Relaxed point defects in CdMg3S4 (P-43m)

Each is one defect in a periodic cell, named by the atoms that it adds and removes. Nearby atoms may have rearranged, and its site needn't be the most stable one. Unless it was free, the lattice is the bulk crystal's, which may come from another functional.

Mg in place of one S atom (Cd6Mg19S23, charge +4), relaxed in r2SCAN:
48
Lattice="-5.7137 -5.7137 5.7137 -5.7137 5.7137 5.7137 -5.7137 0 -11.4275" pbc="T T T"
S -7.196 -1.474 -9.888
S -7.277 1.38 -7.159
Mg -8.095 -2.383 -6.346
Cd -5.587 0.125 -5.828
Mg -8.69 2.784 -5.706
S -9.997 1.389 -4.293
S -7.214 -1.552 -4.227
S -4.226 1.395 -4.239
Mg -11.39 2.776 -2.961
Mg -8.626 -2.936 -2.932
Mg -8.568 0.159 -2.858
Mg -5.649 2.765 -2.887
Mg -2.834 -0.013 -2.836
Mg -12.069 -2.403 -2.446
S -12.851 1.375 -1.551
S -7.264 -4.269 -1.547
S -9.961 -1.564 -1.539
S -7.198 1.532 -1.474
S -4.225 -1.424 -1.434
S -10.044 4.103 -1.395
Cd -5.742 0.02 -0.021
Cd -11.52 0.113 0.144
Mg -8.586 2.761 0.101
Mg -8.553 -2.869 0.184
S -12.854 -1.601 1.375
S -4.303 1.522 1.39
S -7.218 4.255 1.443
S -7.176 -1.43 1.468
S -9.938 1.38 1.513
Mg -2.981 0.065 2.725
Mg -5.75 -2.839 2.84
Mg -5.731 2.843 2.81
Mg -8.512 -0.013 2.918
Mg -11.219 2.837 2.902
Mg -13.796 -0.701 3.354
S -7.179 -4.225 4.246
S -10 -1.47 4.179
S -4.3 -1.411 4.177
S -7.193 1.534 4.246
Cd -6.027 5.382 5.415
Cd -5.78 0.016 5.648
Mg -8.627 -2.863 5.661
Mg -8.585 2.865 5.726
Cd -11.276 -0.15 5.845
S -7.297 -1.394 7.098
S -10.035 1.538 7.138
Mg -8.694 0.077 8.478
S -9.925 -1.474 9.92

Mg in place of one S atom (Cd6Mg19S23, charge -2), relaxed in r2SCAN:
48
Lattice="-5.7137 -5.7137 5.7137 -5.7137 5.7137 5.7137 -5.7137 0 -11.4275" pbc="T T T"
S -7.123 -1.365 -9.956
Mg -5.58 0.196 -8.895
S -7.161 1.393 -7.312
S -9.935 -1.48 -7.158
Cd -10.465 -4.867 -5.953
Mg -8.364 -3.081 -5.864
Mg -8.531 2.817 -5.805
Cd -5.713 0.044 -5.643
S -9.877 1.392 -4.378
S -12.848 -1.56 -4.264
S -7.221 -1.414 -4.298
Mg -11.307 2.793 -3.055
Mg -2.834 -0.031 -2.859
Mg -5.689 2.824 -2.878
Mg -11.202 -2.73 -2.798
Mg -14.277 -0.068 -2.848
Mg -8.587 0.003 -2.831
S -12.684 1.398 -1.818
S -9.999 4.343 -1.61
S -4.266 -1.507 -1.506
S -7.158 1.465 -1.47
S -7.124 -4.175 -1.335
S -9.965 -1.3 -1.347
Mg -8.589 2.895 -0.106
Mg -8.592 -2.761 -0.01
Cd -5.744 -0.062 -0.03
Cd -12.162 0.654 0.601
S -4.301 1.463 1.402
S -7.187 4.231 1.412
S -9.9 -4.248 1.462
S -12.958 -1.668 1.509
S -7.132 -1.489 1.532
S -9.835 1.529 1.455
Mg -14.126 0.493 2.538
Mg -8.562 0.006 2.839
Mg -3.011 -0.029 2.81
Mg -11.495 2.797 2.758
Mg -5.743 2.835 2.839
Mg -5.679 -2.944 2.93
S -7.202 -4.311 4.228
S -9.936 -1.478 4.238
S -4.233 4.126 4.184
S -7.198 1.466 4.27
Mg -8.527 -2.92 5.67
Cd -11.379 0.001 5.725
Cd -5.736 -0.044 5.702
Mg -8.543 2.91 5.727
S -9.906 1.466 7.175

Mg in place of one S atom (Cd6Mg19S23, charge -4), relaxed in r2SCAN:
48
Lattice="-5.7137 -5.7137 5.7137 -5.7137 5.7137 5.7137 -5.7137 0 -11.4275" pbc="T T T"
S -7.269 1.454 -7.369
Cd -4.705 0.663 -7.103
Mg -8.67 2.782 -5.928
Mg -8.724 -2.8 -5.779
Cd -10.366 -5.035 -4.624
S -10.058 1.462 -4.339
S -7.253 -1.412 -4.237
Mg -8.93 4.615 -3.195
Mg -11.493 -2.79 -3.022
Mg -5.585 -2.684 -2.989
Mg -8.627 -3.346 -2.915
Mg -2.669 0.048 -2.878
Mg -8.621 0.064 -2.915
Mg -5.592 2.549 -2.924
Mg -11.653 2.757 -2.937
S -13.099 1.413 -1.56
S -9.935 -1.417 -1.542
S -4.125 -1.387 -1.538
S -7.145 1.37 -1.439
S -10.149 3.72 -1.294
S -6.86 -3.737 -1.181
Cd -5.708 -0.147 -0.025
Mg -8.663 -2.702 0.112
Mg -8.636 2.563 0.094
Cd -12.866 0.639 1
S -12.729 -1.998 1.309
S -9.821 -4.406 1.367
S -4.298 1.433 1.363
S -7.219 4.141 1.368
S -10.1 1.306 1.527
S -7.212 -1.394 1.582
Mg -2.83 -0.034 2.695
Mg -5.725 2.815 2.798
Mg -5.757 -2.904 2.872
Mg -8.697 -0.018 2.916
S -4.31 -1.378 4.117
S -4.37 4.182 4.147
S -10.04 -1.58 4.225
S -7.268 1.467 4.192
S -7.08 -4.284 4.293
Mg -8.537 -2.945 5.638
Cd -11.531 -0.045 5.616
Cd -5.78 -0.012 5.636
Mg -8.623 2.849 5.709
S -7.323 -1.387 7.077
S -10.064 1.429 7.11
S -7.266 4.184 7.089
Mg -8.753 -0.053 8.568

Mg in place of one S atom (Cd6Mg19S23, charge +1, atomic moments summing to 0.4 μB), relaxed in r2SCAN:
48
Lattice="-5.7137 -5.7137 5.7137 -5.7137 5.7137 5.7137 -5.7137 0 -11.4275" pbc="T T T"
S -7.124 -1.367 -9.98
S -7.32 1.4 -7.143
Mg -8.493 -2.901 -6.015
Cd -5.694 0.044 -5.787
Mg -8.686 2.892 -5.776
Cd -11.195 -5.086 -5.147
S -7.236 -1.558 -4.271
S -9.982 1.453 -4.286
S -4.221 1.364 -4.233
Mg -8.752 -3.201 -3.143
Mg -11.81 -3.014 -3.06
Mg -11.427 2.894 -2.961
Mg -8.608 0.048 -2.895
Mg -2.776 -0.023 -2.786
Mg -5.668 2.741 -2.848
S -10.009 -1.686 -1.666
S -12.804 1.393 -1.602
S -7.201 -4.261 -1.496
S -7.202 1.42 -1.476
S -9.955 4.206 -1.474
S -4.247 -1.457 -1.447
S -15.788 -1.243 -1.273
Cd -11.468 -0.02 -0.018
Cd -5.696 0.02 0.045
Mg -8.54 2.829 0.013
Mg -8.602 -2.89 0.083
S -12.784 -1.648 1.367
S -7.22 -1.458 1.444
S -9.955 1.406 1.414
S -4.289 1.536 1.511
S -7.171 4.24 1.465
Mg -2.922 -0.04 2.797
Mg -5.801 -2.878 2.856
Mg -14.084 -0.318 2.857
Mg -8.557 0.004 2.876
Mg -11.297 2.835 2.85
Mg -5.688 2.973 2.974
S -10.01 -1.462 4.2
S -4.307 -1.488 4.225
S -7.191 1.499 4.24
S -7.158 -4.257 4.299
Mg -8.621 -2.88 5.654
Cd -5.771 -0.006 5.704
Mg -8.503 2.925 5.739
Cd -11.337 -0.037 5.807
S -7.351 -1.393 7.123
S -9.967 1.551 7.171
Mg -8.698 0.007 8.59

Mg in place of one S atom (Cd6Mg19S23, charge -1, atomic moments summing to 0.4 μB), relaxed in r2SCAN:
48
Lattice="-5.7137 -5.7137 5.7137 -5.7137 5.7137 5.7137 -5.7137 0 -11.4275" pbc="T T T"
S -7.16 -1.397 -9.94
Mg -5.675 0.133 -8.796
S -7.182 1.383 -7.284
S -9.938 -1.584 -7.118
Mg -8.289 -3.086 -5.794
Mg -8.559 2.86 -5.811
Cd -10.558 -4.85 -5.646
Cd -5.667 0.062 -5.59
S -9.87 1.387 -4.402
S -7.171 -1.425 -4.285
Mg -11.31 2.776 -3.082
Mg -5.657 2.792 -2.855
Mg -11.394 -2.68 -2.821
Mg -8.589 -0.018 -2.85
Mg -2.764 -0.024 -2.822
S -12.739 1.422 -1.84
S -9.977 4.381 -1.657
S -4.244 -1.462 -1.482
S -7.178 1.46 -1.477
S -7.162 -4.195 -1.43
S -15.676 -1.42 -1.449
S -10.002 -1.362 -1.414
Mg -8.572 2.911 -0.099
Mg -8.59 -2.775 -0.046
Cd -5.735 -0.016 -0.008
Cd -12.046 0.539 0.467
S -9.858 1.54 1.439
S -7.17 4.242 1.41
S -9.838 -4.248 1.488
S -12.888 -1.704 1.475
S -7.157 -1.474 1.492
S -4.287 1.481 1.464
Mg -14.054 0.351 2.438
Mg -3.052 -0.095 2.835
Mg -8.558 0.02 2.83
Mg -11.439 2.836 2.798
Mg -5.72 -2.918 2.872
Mg -5.71 2.915 2.878
S -9.922 -1.483 4.229
S -7.172 1.484 4.248
S -7.098 -4.316 4.286
Mg -8.534 -2.941 5.662
Cd -5.726 -0.051 5.663
Cd -11.41 0.004 5.669
Mg -8.544 2.897 5.712
S -7.198 -1.508 7.121
S -9.954 1.484 7.131
Mg -8.599 -0.032 8.507

Mg in place of one S atom (Cd6Mg19S23, charge -3, atomic moments summing to 0.3 μB), relaxed in r2SCAN:
48
Lattice="-5.7137 -5.7137 5.7137 -5.7137 5.7137 5.7137 -5.7137 0 -11.4275" pbc="T T T"
S -7.302 1.409 -7.292
Cd -4.763 0.668 -7.002
Mg -8.62 -2.825 -5.901
Mg -8.706 2.75 -5.884
Cd -10.552 -4.877 -4.813
S -4.154 1.313 -4.364
S -10.067 1.385 -4.356
S -7.297 -1.531 -4.229
Mg -11.59 2.727 -2.968
Mg -8.652 -3.417 -2.94
Mg -11.615 -2.808 -2.928
Mg -5.571 -2.694 -2.92
Mg -8.634 0.013 -2.926
Mg -2.702 0.038 -2.895
Mg -5.646 2.567 -2.933
S -9.943 -1.526 -1.591
S -13.008 1.368 -1.592
S -4.121 -1.378 -1.491
S -7.166 1.331 -1.457
S -10.092 3.759 -1.383
S -6.888 -3.808 -1.192
Cd -5.7 -0.105 0.009
Mg -8.635 -2.719 0.12
Mg -8.619 2.594 0.062
Cd -12.738 0.652 0.949
S -12.82 -1.959 1.337
S -4.292 1.462 1.41
S -7.206 4.145 1.382
S -10.106 1.337 1.504
S -7.218 -1.385 1.575
Mg -14.58 -0.813 2.57
Mg -2.83 -0.043 2.696
Mg -5.771 -2.914 2.844
Mg -8.702 -0.001 2.911
Mg -5.716 2.855 2.86
S -4.297 -1.421 4.096
S -10.053 -1.581 4.198
S -7.254 1.462 4.209
S -7.098 -4.291 4.272
S -4.369 4.245 4.251
Mg -8.567 -2.953 5.615
Cd -5.793 -0.079 5.621
Cd -11.479 -0.052 5.652
Mg -8.547 2.889 5.734
S -7.346 -1.428 7.083
S -10.014 1.455 7.114
S -7.146 4.253 7.098
Mg -8.748 -0.06 8.572

Cd in place of one S atom (Cd7Mg18S23, charge +2), relaxed in r2SCAN:
48
Lattice="-5.7137 -5.7137 5.7137 -5.7137 5.7137 5.7137 -5.7137 0 -11.4275" pbc="T T T"
S -7.177 -1.469 -9.916
S -7.237 1.412 -7.15
Mg -8.37 -2.654 -6.03
Cd -5.663 0.044 -5.721
Mg -8.612 2.818 -5.694
S -7.179 -1.483 -4.224
S -9.962 1.436 -4.25
Cd -9.103 -3.413 -3.389
Mg -2.855 0.005 -2.861
Mg -11.394 2.821 -2.891
Mg -8.556 0.063 -2.839
Mg -5.677 2.82 -2.85
Mg -11.753 -2.655 -2.672
S -7.189 -4.236 -1.47
S -15.639 -1.471 -1.476
S -9.954 -1.48 -1.476
S -12.854 1.417 -1.52
S -7.177 1.489 -1.46
S -4.217 -1.441 -1.445
S -9.995 4.172 -1.408
Cd -5.718 0.006 -0.006
Mg -8.557 -2.84 0.075
Cd -11.425 0.054 0.066
Mg -8.549 2.819 0.058
S -12.848 -1.54 1.418
S -4.26 1.494 1.436
S -9.943 -4.255 1.468
S -7.183 -1.436 1.472
S -9.946 1.457 1.503
S -7.18 4.26 1.476
Mg -5.733 -2.834 2.831
Mg -2.908 0.037 2.797
Mg -5.712 2.845 2.835
Mg -8.543 0.012 2.89
Mg -11.339 2.87 2.891
Mg -14.065 -0.341 3.072
S -7.185 -4.21 4.243
S -9.972 -1.452 4.22
S -4.283 -1.422 4.195
S -7.175 1.505 4.257
Cd -5.944 5.487 5.483
Mg -8.614 -2.843 5.691
Cd -5.731 0.022 5.699
Mg -8.579 2.853 5.726
Cd -11.372 -0.043 5.764
S -7.248 -1.42 7.134
S -9.988 1.504 7.179
Mg -8.623 0.04 8.53

Cd in place of one S atom (Cd7Mg18S23, charge +4), loosely relaxed in r2SCAN:
48
Lattice="-5.7137 -5.7137 5.7137 -5.7137 5.7137 5.7137 -5.7137 0 -11.4275" pbc="T T T"
S -7.2 -1.478 -9.89
S -7.28 1.391 -7.179
Mg -8.122 -2.386 -6.323
Cd -5.551 0.164 -5.888
Mg -8.686 2.786 -5.712
S -7.155 -1.491 -4.268
S -9.996 1.39 -4.297
S -4.225 1.396 -4.243
Cd -8.674 -2.991 -2.982
Mg -11.394 2.776 -2.962
Mg -8.572 0.156 -2.861
Mg -5.654 2.76 -2.886
Mg -2.835 -0.015 -2.839
Mg -12.046 -2.405 -2.466
S -7.202 -4.307 -1.481
S -9.999 -1.507 -1.483
S -12.865 1.392 -1.549
S -7.199 1.523 -1.475
S -4.224 -1.421 -1.43
S -10.034 4.099 -1.407
Cd -5.74 0.024 -0.019
Mg -8.585 2.759 0.095
Mg -8.554 -2.861 0.187
Cd -11.575 0.151 0.176
S -12.861 -1.604 1.384
S -4.302 1.526 1.392
S -7.174 -1.427 1.468
S -9.945 1.386 1.514
S -7.222 4.237 1.456
Mg -2.983 0.06 2.72
Mg -5.749 -2.842 2.834
Mg -5.734 2.832 2.822
Mg -8.517 -0.016 2.914
Mg -11.217 2.845 2.905
Mg -13.805 -0.679 3.342
S -7.176 -4.228 4.239
S -9.986 -1.488 4.174
S -4.306 -1.407 4.173
S -7.204 1.528 4.248
Cd -6.029 5.379 5.414
Cd -5.783 0.016 5.648
Mg -8.616 -2.873 5.661
Mg -8.59 2.861 5.726
Cd -11.238 -0.213 5.882
S -7.302 -1.391 7.097
S -10.035 1.528 7.137
Mg -8.692 0.075 8.487
S -9.927 -1.478 9.919

Cd in place of one S atom (Cd7Mg18S23, charge -2), loosely relaxed in r2SCAN:
48
Lattice="-5.7137 -5.7137 5.7137 -5.7137 5.7137 5.7137 -5.7137 0 -11.4275" pbc="T T T"
S -7.063 -1.279 -10.074
S -7.388 1.451 -7.061
Mg -8.622 -3.002 -6.052
Cd -5.766 -0.029 -5.788
Cd -11.45 -0.011 -5.677
Mg -8.662 2.949 -5.666
Cd -11.149 -4.643 -5.599
S -7.293 -1.53 -4.326
S -4.228 1.357 -4.308
S -9.972 1.477 -4.254
Cd -9.428 -4.081 -3.67
Mg -11.359 3.023 -2.992
Mg -11.73 -2.943 -2.86
Mg -5.843 -2.915 -2.88
Mg -2.847 -0.09 -2.905
Mg -8.639 -0.041 -2.895
Mg -5.62 2.703 -2.851
Mg -14.338 0.075 -2.7
S -12.691 1.52 -1.645
S -10.08 -1.455 -1.499
S -4.278 -1.504 -1.511
S -7.187 1.391 -1.493
S -15.741 -1.381 -1.375
S -9.871 4.168 -1.388
Mg -8.667 -2.924 -0.123
Cd -5.709 -0.048 -0.002
Cd -11.488 0.055 0.036
Mg -8.54 2.738 0.05
S -7.294 -1.446 1.394
S -4.279 1.484 1.429
S -12.762 -1.61 1.51
S -9.978 1.458 1.532
S -7.121 4.152 1.482
Mg -5.797 -2.794 2.811
Mg -2.82 0.029 2.758
Mg -8.592 -0.01 2.892
Mg -5.64 2.855 2.963
Mg -13.82 -0.216 3.221
S -7.321 -4.184 4.082
S -4.31 -1.352 4.125
S -9.981 -1.498 4.259
S -7.202 1.467 4.265
S -12.625 1.435 4.558
Mg -8.551 -2.875 5.704
Mg -8.483 2.969 5.742
Cd -11.184 -0.049 5.973
S -7.346 -1.355 7.19
S -9.856 1.615 7.286

Cd in place of one S atom (Cd7Mg18S23, charge -4), relaxed in r2SCAN:
48
Lattice="-5.7137 -5.7137 5.7137 -5.7137 5.7137 5.7137 -5.7137 0 -11.4275" pbc="T T T"
S -7.308 1.597 -7.361
Cd -4.873 0.779 -7.028
Mg -8.443 -2.415 -5.667
Mg -8.609 2.777 -5.734
S -6.898 -1.073 -4.317
S -10.007 1.38 -4.304
Cd -9.538 -3.995 -3.835
Mg -5.86 -2.785 -2.935
Mg -8.586 -0.132 -2.878
Mg -2.82 -0.054 -2.927
Mg -5.605 2.541 -2.947
Mg -11.439 2.786 -2.919
Mg -11.369 -2.418 -2.746
S -13.034 1.597 -1.583
S -4.234 -1.506 -1.501
S -7.143 1.378 -1.43
S -9.95 3.902 -1.385
S -10.02 -1.082 -1.19
Mg -8.639 -2.799 -0.15
Cd -5.718 -0.111 -0.011
Mg -8.662 2.558 0.088
Cd -16.774 0.114 0.38
Cd -12.743 0.768 0.841
S -9.812 -4.357 1.31
S -4.27 1.428 1.388
S -12.794 -1.819 1.479
S -7.202 -1.509 1.482
S -7.2 4.069 1.451
S -10.13 1.369 1.579
Mg -2.793 0.009 2.725
Mg -8.705 -0.1 2.822
Mg -5.759 -2.91 2.889
Mg -5.718 2.75 2.859
Mg -14.069 -0.439 3.067
S -4.28 -1.366 4.098
S -7.153 -4.361 4.244
S -9.966 -1.646 4.237
S -7.266 1.377 4.19
S -4.305 4.145 4.205
S -12.712 1.417 4.415
Mg -8.492 -2.953 5.693
Cd -5.749 -0.065 5.675
Mg -8.616 2.79 5.683
Cd -11.365 -0.162 5.78
S -7.328 -1.362 7.148
S -7.23 4.142 7.106
S -10.011 1.444 7.188
Mg -8.68 0.023 8.654

Cd in place of one S atom (Cd7Mg18S23, charge +3, atomic moments summing to 0.4 μB), relaxed in r2SCAN:
48
Lattice="-5.7137 -5.7137 5.7137 -5.7137 5.7137 5.7137 -5.7137 0 -11.4275" pbc="T T T"
S -7.192 -1.477 -9.911
S -7.251 1.401 -7.16
Mg -8.261 -2.54 -6.144
Cd -5.626 0.082 -5.777
Mg -8.647 2.806 -5.707
S -9.974 1.418 -4.268
S -7.177 -1.497 -4.217
Cd -8.909 -3.229 -3.206
Mg -2.851 0.003 -2.854
Mg -11.398 2.803 -2.924
Mg -5.672 2.797 -2.862
Mg -8.558 0.107 -2.843
Mg -11.866 -2.547 -2.582
S -7.199 -4.239 -1.482
S -9.947 -1.5 -1.485
S -12.859 1.4 -1.533
S -7.182 1.502 -1.461
S -4.214 -1.43 -1.438
S -10.014 4.144 -1.408
Cd -5.725 0.011 -0.009
Mg -8.551 -2.844 0.129
Cd -11.476 0.082 0.1
Mg -8.564 2.795 0.07
S -12.854 -1.565 1.4
S -4.276 1.505 1.418
S -9.946 -4.277 1.468
S -7.175 -1.431 1.477
S -9.946 1.427 1.503
S -7.202 4.255 1.467
Mg -5.738 -2.839 2.836
Mg -2.936 0.046 2.765
Mg -5.725 2.837 2.822
Mg -8.534 0.002 2.899
Mg -11.28 2.865 2.899
Mg -13.947 -0.476 3.194
S -7.186 -4.214 4.239
S -9.981 -1.465 4.201
S -4.293 -1.414 4.189
S -7.19 1.517 4.25
Cd -6.006 5.419 5.429
Mg -8.618 -2.855 5.678
Cd -5.754 0.027 5.675
Mg -8.587 2.852 5.725
Cd -11.322 -0.113 5.809
S -7.266 -1.409 7.116
S -10.011 1.511 7.16
Mg -8.655 0.048 8.509
S -9.934 -1.478 9.932

Cd in place of one S atom (Cd7Mg18S23, charge -1, atomic moments summing to 0.3 μB), relaxed in r2SCAN:
48
Lattice="-5.7137 -5.7137 5.7137 -5.7137 5.7137 5.7137 -5.7137 0 -11.4275" pbc="T T T"
S -6.955 -1.235 -10.089
S -7.312 1.46 -7.043
Cd -10.901 -5.08 -6.106
Mg -8.759 -2.999 -5.979
Cd -5.826 -0.109 -5.712
Cd -11.395 0.01 -5.718
Mg -8.643 2.909 -5.625
S -7.365 -1.63 -4.279
S -4.288 1.363 -4.302
S -9.979 1.47 -4.21
Cd -9.927 -4.273 -3.714
Mg -2.856 -0.06 -2.926
Mg -8.63 -0.049 -2.863
Mg -11.399 2.983 -2.928
Mg -5.782 -2.851 -2.82
Mg -14.282 0.061 -2.829
Mg -5.638 2.76 -2.84
Mg -11.689 -2.641 -2.581
S -12.794 1.513 -1.553
S -4.237 -1.474 -1.489
S -7.181 1.41 -1.497
S -7.026 -4.244 -1.253
S -10.024 -1.343 -1.331
S -9.937 4.13 -1.328
Mg -8.649 -2.888 -0.017
Cd -5.705 -0.033 -0.015
Cd -11.498 0.127 0.125
Mg -8.531 2.741 0.063
S -7.253 -1.427 1.43
S -4.233 1.46 1.405
S -12.81 -1.544 1.534
S -7.116 4.199 1.45
S -9.964 1.495 1.584
Mg -5.757 -2.782 2.812
Mg -2.754 0.049 2.754
Mg -8.572 0.003 2.915
Mg -5.666 2.809 2.856
Mg -13.987 -0.205 3.214
S -7.286 -4.195 4.072
S -4.258 -1.341 4.108
S -9.956 -1.487 4.266
S -7.172 1.489 4.266
Mg -8.527 -2.878 5.69
Mg -8.428 3.012 5.744
Cd -11.237 0.01 5.87
S -7.24 -1.39 7.153
S -9.853 1.616 7.23
S -9.904 -1.524 9.884

Cd in place of one S atom (Cd7Mg18S23, charge -3, atomic moments summing to 0.4 μB), relaxed in r2SCAN:
48
Lattice="-5.7137 -5.7137 5.7137 -5.7137 5.7137 5.7137 -5.7137 0 -11.4275" pbc="T T T"
S -7.341 1.554 -7.28
Cd -4.891 0.734 -6.987
Mg -8.417 -2.563 -5.774
Mg -8.633 2.82 -5.706
Cd -11.252 -5.357 -5.53
S -7.013 -1.204 -4.31
S -10.011 1.394 -4.307
Cd -9.542 -4.177 -3.833
Mg -2.869 -0.085 -2.985
Mg -5.832 -2.797 -2.905
Mg -8.582 -0.076 -2.88
Mg -5.594 2.56 -2.944
Mg -11.412 2.831 -2.939
Mg -14.347 0.009 -2.784
Mg -11.48 -2.568 -2.717
S -12.947 1.558 -1.605
S -4.237 -1.493 -1.494
S -7.139 1.385 -1.444
S -9.917 3.924 -1.384
S -10.019 -1.201 -1.315
Mg -8.622 -2.799 -0.13
Cd -5.707 -0.076 -0.004
Mg -8.645 2.561 0.095
Cd -12.694 0.732 0.834
S -9.863 -4.369 1.269
S -4.269 1.444 1.429
S -7.185 4.074 1.446
S -12.797 -1.793 1.501
S -7.214 -1.477 1.467
S -10.138 1.358 1.556
Mg -5.767 -2.889 2.844
Mg -8.695 -0.075 2.838
Mg -2.821 -0.004 2.765
Mg -5.7 2.795 2.899
Mg -13.92 -0.438 3.214
S -7.25 -4.312 4.142
S -4.29 -1.414 4.136
S -9.978 -1.622 4.234
S -7.256 1.406 4.205
S -4.313 4.234 4.265
S -12.685 1.419 4.455
Mg -8.531 -2.944 5.692
Cd -5.755 -0.045 5.674
Mg -8.573 2.845 5.701
Cd -11.313 -0.147 5.83
S -7.294 -1.409 7.144
S -7.17 4.236 7.103
S -9.955 1.47 7.205

One interstitial Mg atom (Cd12Mg37S48, charge +2), relaxed in r2SCAN:
97
Lattice="5.7137 11.4275 5.7137 5.7137 5.7137 -11.4275 -5.7137 11.4275 -5.7137" pbc="T T T"
Mg 2.851 17.113 -14.053
S 4.213 12.91 -12.914
S 4.265 18.62 -12.853
S 1.429 15.616 -12.841
Cd 5.7 11.475 -11.432
Mg 2.844 14.246 -11.381
Cd -0.025 17.114 -11.371
Cd 5.721 17.114 -11.388
Mg 2.841 19.989 -11.393
Cd 5.683 22.8 -11.425
S 4.28 9.927 -9.994
S 1.45 12.848 -9.927
S -1.504 15.636 -9.924
S 4.238 15.642 -9.949
S 1.461 18.582 -9.944
S 4.231 21.364 -9.941
S 7.149 24.264 -9.927
Mg 2.902 11.393 -8.596
Mg 8.574 11.452 -8.552
Mg 0.019 14.29 -8.585
Mg 5.713 14.27 -8.56
Mg 2.847 17.105 -8.566
Mg 8.54 17.115 -8.597
Mg -0.001 19.987 -8.573
Mg 5.703 19.971 -8.571
Mg 2.843 22.831 -8.565
Mg 8.57 22.811 -8.56
Mg 5.702 8.579 -8.549
Mg 5.702 25.665 -8.545
S 4.276 7.136 -7.203
S 1.515 9.888 -7.234
S 7.203 9.931 -7.202
S 4.245 12.865 -7.191
S 1.446 15.644 -7.163
S 7.192 15.652 -7.186
S 4.242 18.571 -7.197
S 1.462 21.363 -7.181
S 7.176 21.362 -7.188
S 4.229 24.297 -7.174
S -1.528 12.825 -7.132
Mg 2.858 19.96 -5.753
Mg 2.903 8.528 -5.727
Mg -2.856 11.41 -5.712
Cd 0.278 11.402 -5.723
Cd 5.717 11.397 -5.724
Mg 8.531 14.242 -5.712
Mg 2.891 14.28 -5.728
Mg -2.856 14.5 -5.712
Cd 5.72 17.122 -5.731
Cd 11.154 17.121 -5.716
Cd 0.022 17.182 -5.717
Mg 8.55 19.996 -5.719
Cd 5.726 22.84 -5.745
S 1.456 7.193 -4.271
S 4.242 9.936 -4.255
S -1.527 9.989 -4.3
S -4.188 12.825 -4.296
S 4.262 15.654 -4.26
S 7.204 18.578 -4.262
S 4.274 21.33 -4.29
S 1.507 12.915 -4.213
S 7.171 12.857 -4.245
S 9.923 15.609 -4.209
S -1.435 15.71 -4.215
S 1.492 18.62 -4.223
Mg 2.855 22.828 -3.085
Mg 2.846 5.741 -2.867
Mg 5.713 14.259 -2.869
Mg 2.86 17.091 -2.882
Mg 5.725 19.946 -2.894
Mg -0.026 19.963 -2.885
Mg 0.023 8.534 -2.833
Mg 2.884 11.4 -2.844
Mg 0.003 14.285 -2.835
Mg 8.548 17.12 -2.844
S 1.434 4.279 -1.499
S 4.238 7.183 -1.472
S 1.454 9.952 -1.478
S 4.238 12.892 -1.476
S 7.179 15.648 -1.475
S 1.47 15.665 -1.465
S -1.451 18.618 -1.45
S 4.274 18.552 -1.507
S 1.527 21.419 -1.415
Mg 2.854 8.567 -0.002
Cd 5.69 11.406 -0.04
Mg 2.852 14.268 -0.005
Mg 8.566 14.276 -0.02
Cd 5.729 17.096 0
Mg 2.854 19.749 -0.003
S 7.149 12.903 1.431
S 1.473 7.184 1.472
S 4.253 9.951 1.473
S 1.467 12.89 1.466
S 4.238 15.663 1.459
Mg 5.707 14.29 2.832
S 4.209 12.913 4.198

One Cd vacancy (Cd11Mg36S48, charge -2), relaxed in r2SCAN:
95
Lattice="5.7137 11.4275 5.7137 5.7137 5.7137 -11.4275 -5.7137 11.4275 -5.7137" pbc="T T T"
S 1.486 15.668 -12.903
Cd 0.014 17.154 -11.475
Cd 0.007 11.43 -11.438
Mg 2.863 14.292 -11.44
Mg 2.869 20.004 -11.441
S 1.484 12.908 -9.956
S -1.449 15.689 -9.978
S 4.259 15.672 -9.957
S 1.481 18.618 -9.958
S 4.26 21.387 -9.96
S 4.246 9.964 -9.945
Mg 5.767 8.514 -8.633
Mg 2.865 11.424 -8.573
Mg -0.001 14.289 -8.575
Mg 5.737 14.293 -8.559
Mg 2.875 17.15 -8.572
Mg 0.014 20.014 -8.573
Mg 5.741 20.005 -8.564
Mg 2.875 22.873 -8.575
Mg 5.679 25.78 -8.647
S 4.242 7.201 -7.188
S 1.462 9.974 -7.175
S 7.184 9.961 -7.184
S -1.463 12.915 -7.196
S 4.244 12.909 -7.179
S 1.476 15.686 -7.187
S 7.193 15.676 -7.183
S 4.254 18.619 -7.177
S 1.481 21.4 -7.182
S 7.203 21.386 -7.173
S 4.267 24.334 -7.193
Mg 8.652 19.935 -5.756
Cd 0.003 5.722 -5.724
Mg 2.867 8.578 -5.726
Cd -0.036 11.439 -5.713
Cd 5.736 11.441 -5.715
Mg -2.916 14.225 -5.673
Mg 2.862 14.3 -5.708
Mg 8.647 14.353 -5.669
Cd 0.005 17.154 -5.697
Cd 5.761 17.155 -5.707
Mg 2.869 20.014 -5.697
Mg 2.868 25.717 -5.733
S -4.267 12.874 -4.274
S -1.464 15.671 -4.256
S 10.004 15.712 -4.286
S 1.484 7.197 -4.244
S -1.464 9.955 -4.238
S 4.248 9.974 -4.242
S 1.475 12.905 -4.242
S 7.19 12.907 -4.246
S 4.255 15.686 -4.243
S 1.476 18.622 -4.242
S 7.193 18.63 -4.233
S 4.25 21.41 -4.241
Mg 2.865 5.711 -2.863
Mg -0.002 8.576 -2.862
Mg -2.915 11.474 -2.924
Mg -0.007 14.292 -2.853
Mg 5.739 14.302 -2.853
Mg -2.841 17.137 -2.851
Mg 8.648 17.103 -2.932
Mg 5.71 20.004 -2.864
Mg 2.862 11.438 -2.848
Mg 2.862 17.16 -2.848
Mg 0.051 20.066 -2.788
Mg 2.795 22.82 -2.795
S 1.491 4.252 -1.482
S -1.456 7.177 -1.464
S 4.257 7.193 -1.481
S 1.48 9.956 -1.465
S -1.464 12.891 -1.472
S 4.259 12.906 -1.469
S 1.475 15.676 -1.463
S 7.199 15.696 -1.474
S -1.468 18.612 -1.475
S 4.247 18.625 -1.463
S 1.444 21.422 -1.439
Cd 0.012 5.68 0
Mg 2.876 8.576 0.013
Cd 0.015 11.448 0.005
Cd 5.727 11.441 0.037
Mg 2.871 14.292 0.016
Cd 0.008 17.18 0.002
Mg 2.795 20.065 -0.043
S 1.476 7.181 1.468
S 4.253 9.96 1.469
S 1.489 12.894 1.479
S 7.207 12.917 1.459
S 4.27 15.674 1.47
S 1.488 18.608 1.476
Mg 2.865 17.133 2.85
Mg 2.944 11.479 2.932
Mg 5.688 14.227 2.915
S 4.298 12.875 4.277
